Relaxed surfaces of LiMg6N4 (P-43m)

Miller indices refer to the conventional cell with roughly a = 5.0 Å. A slab's termination, or an adsorbate's site, needn't be the most stable one. Unless it was free, the lattice is the bulk crystal's, which may come from another functional.

A (221) slab (6 Li, 36 Mg and 24 N atoms), relaxed in PBEsol with the first 27 atoms held:
66
Lattice="7.2474 0 0 3.6237 10.8711 0 0 0 24.1226" pbc="T T F"
Mg 0 0 10.13
Mg 1.812 5.436 10.13
Mg 5.436 5.436 10.13
N 1.728 1.264 10.576
N 5.519 1.264 10.576
Mg 3.624 2.416 10.984
Li 7.247 2.416 10.984
Mg 5.436 7.851 10.984
Mg 9.059 7.851 10.984
N 3.624 9.031 11.312
N 7.247 8.975 11.47
Mg 7.247 4.832 11.838
Mg 5.436 10.267 11.838
Mg 9.059 10.267 11.838
N 5.519 6.095 12.285
N 8.975 6.095 12.285
Mg 1.812 1.812 12.692
Mg 5.436 1.812 12.692
Mg 3.624 7.247 12.692
Li 7.247 7.247 12.692
N 7.247 2.992 13.02
N 3.624 2.936 13.178
Mg 1.812 4.228 13.546
Mg 5.436 4.228 13.546
Mg 7.247 9.663 13.546
N 1.896 0.056 13.993
N 5.352 0.056 13.993
Li 3.624 2.105 6.691
Mg 7.247 1.176 7.039
N 1.832 1.876 7.343
N 5.415 1.876 7.343
Mg 5.3 8.913 7.661
Mg 9.195 8.913 7.661
N 7.247 9.639 8.075
N 3.624 10.054 8.16
Mg 3.624 6.053 8.354
Mg 2.276 0.418 8.599
Mg 4.972 0.418 8.599
Mg 1.652 3.129 8.84
Mg 5.595 3.129 8.84
Mg 7.247 7.726 8.917
N 5.258 7.206 8.996
N 9.237 7.206 8.996
Li 3.624 8.395 9.385
N 3.624 4.286 9.544
N 7.247 4.271 9.879
Li 3.624 1.309 14.396
Mg 5.521 6.686 14.422
Mg 8.974 6.686 14.422
Mg 7.247 0.971 14.555
N 3.624 7.717 14.718
N 7.247 7.862 14.729
Mg 3.624 3.795 15.35
Mg 5.146 9.14 15.266
Mg 9.349 9.14 15.266
N 1.882 4.92 15.517
N 5.366 4.92 15.517
Li 3.624 6.213 16.154
Mg 7.247 5.636 16.261
Mg 2.177 0.708 16.417
Mg 5.071 0.708 16.417
N 3.624 2.145 16.465
N 7.247 1.63 16.568
Mg 1.431 3.278 16.828
Mg 5.817 3.278 16.828
Mg 3.624 10.513 17.555

A (310) slab (7 Li, 42 Mg and 28 N atoms), relaxed in PBEsol with the first 27 atoms held:
77
Lattice="5.1247 0 0 0 16.2057 0 0 0 25.664" pbc="T T F"
N 1.222 5.709 11.136
Li 0 1.621 11.211
Mg 2.562 1.621 11.211
Mg 0 9.723 11.211
N 1.222 13.737 11.286
N 3.903 3.166 11.984
Mg 0 7.293 12.022
Mg 2.562 7.293 12.022
Mg 0 15.395 12.022
Mg 2.562 15.395 12.022
N 3.903 11.419 12.059
N 1.222 0.848 12.757
Mg 0 4.862 12.832
Li 0 12.965 12.832
Mg 2.562 12.965 12.832
N 1.222 8.876 12.907
Mg 0 2.431 13.642
Mg 2.562 2.431 13.642
Mg 0 10.534 13.642
Mg 2.562 10.534 13.642
N 3.903 14.51 13.605
N 3.903 6.557 13.68
N 1.222 12.192 14.378
Mg 0 0 14.453
N 1.222 4.014 14.528
Li 0 8.103 14.453
Mg 2.562 8.103 14.453
Mg 1.229 14.117 6.859
Mg 1.65 11.094 7.7
Li 4.132 12.074 7.753
Mg 0.26 1.338 8.241
N 3.432 10.363 8.201
Mg 2.966 3.352 8.325
N 1.22 15.596 8.267
N 1.153 7.684 8.546
Mg 4.885 9.076 8.556
Mg 2.714 0.656 8.78
N 3.75 4.903 9.232
Mg 2.489 6.431 9.17
N 3.817 13.185 9.269
Mg 4.774 14.906 9.336
Mg 2.36 9.039 9.391
Li 5.011 6.591 9.512
N 1.511 2.407 9.572
Mg 2.214 14.229 9.566
N 1.027 10.657 9.729
Mg 0.248 4.051 10.005
Mg 2.877 11.486 10.114
Mg 0.099 12.311 10.428
N 3.738 0.023 10.583
N 3.854 8.059 10.586
Mg 2.789 4.457 10.978
Mg 2.566 5.467 14.762
N 3.895 9.65 15.031
N 3.803 1.684 15.067
Mg 5.071 13.721 15.173
Mg 2.5 13.614 15.332
Mg 5.094 5.664 15.461
N 1.281 15.175 15.698
N 1.398 7.032 15.794
Li 4.834 3.029 16.086
Mg 2.856 0.196 16.186
Mg 2.262 3.213 16.313
Mg 0.38 11.414 16.261
N 3.6 4.795 16.524
N 3.88 12.655 16.511
Mg 3.028 10.668 16.67
Mg 0.598 8.58 16.889
Li 0.536 15.589 17.344
Mg 2.375 6.197 17.426
N 1.312 10.248 17.483
N 0.823 2.778 17.785
N 3.869 15.904 17.914
Mg 3.601 13.972 17.964
Mg 4.717 4.42 18.228
Mg 4.519 1.475 18.49
Mg 2.125 3.18 19.262

A (211) slab (5 Li, 30 Mg and 20 N atoms), relaxed in PBEsol with the first 22 atoms held:
55
Lattice="7.2474 0 0 0 8.8762 0 0 0 23.7346" pbc="T T F"
N 0 2.253 10.201
Mg 0 0 10.298
Li 3.624 0 10.298
N 3.624 2.116 10.298
Mg 0 4.438 10.298
Mg 1.812 2.959 11.344
Mg 5.436 2.959 11.344
Mg 1.812 7.397 11.344
Mg 5.436 7.397 11.344
N 1.728 5.212 11.393
N 5.519 5.212 11.393
N 3.624 8.171 12.294
Mg 3.624 1.479 12.39
Li 0 5.917 12.39
Mg 3.624 5.917 12.39
N 0 8.034 12.39
Mg 1.812 0 13.436
Mg 5.436 0 13.436
Mg 1.812 4.438 13.436
Mg 5.436 4.438 13.436
N 1.896 2.253 13.485
N 5.352 2.253 13.485
Mg 2.002 1.325 6.123
Mg 5.245 1.325 6.123
Mg 1.687 4.611 7.062
Mg 5.561 4.611 7.062
N 1.916 2.698 7.518
N 5.332 2.698 7.518
N 3.624 5.585 7.965
Mg 3.624 7.777 8.033
Li 0 2.972 8.146
N 0 5.21 8.27
Mg 3.624 3.418 8.514
Mg 1.88 1.422 9.099
Mg 5.368 1.422 9.099
Mg 1.742 6.167 9.094
Mg 5.506 6.167 9.094
N 1.901 8.214 9.444
N 5.347 8.214 9.444
N 0 5.101 14.319
N 3.624 5.084 14.268
Mg 0 2.741 14.392
Mg 0 7.196 14.519
Li 3.624 2.889 14.562
N 1.74 8.002 15.386
N 5.508 8.002 15.386
Mg 2.19 5.964 15.596
Mg 5.058 5.964 15.596
Mg 1.804 1.437 15.82
Mg 5.444 1.437 15.82
Mg 3.624 8.47 16.125
N 0 1.848 16.186
N 3.624 1.692 16.443
Li 0 8.747 16.516
Mg 3.624 3.474 17.3

A (110) slab (3 Li, 18 Mg and 12 N atoms), relaxed in PBEsol with the first 17 atoms held:
33
Lattice="5.1247 0 0 0 7.2474 0 0 0 25.1911" pbc="T T F"
N 1.222 3.624 10.7
Mg 0 1.812 10.784
Mg 2.562 1.812 10.784
Mg 0 5.436 10.784
Mg 2.562 5.436 10.784
N 1.222 0 10.868
Li 0 0 12.596
Mg 2.562 0 12.596
N 3.903 1.728 12.596
Mg 0 3.624 12.596
N 3.903 5.519 12.596
N 1.222 0 14.324
Mg 0 1.812 14.407
Mg 2.562 1.812 14.407
Mg 0 5.436 14.407
Mg 2.562 5.436 14.407
N 1.222 3.624 14.491
Mg 5.113 1.833 7.485
N 0.805 3.624 7.466
Mg 5.113 5.414 7.486
Mg 2.471 3.624 8.549
Mg 3.011 0 8.694
N 3.753 1.893 9.142
Li 4.948 3.624 9.148
N 3.753 5.355 9.142
N 3.753 1.893 16.049
Li 4.948 3.624 16.044
N 3.753 5.355 16.049
Mg 3.011 0 16.497
Mg 2.471 3.624 16.642
Mg 5.113 1.833 17.706
N 0.805 3.624 17.725
Mg 5.113 5.414 17.706
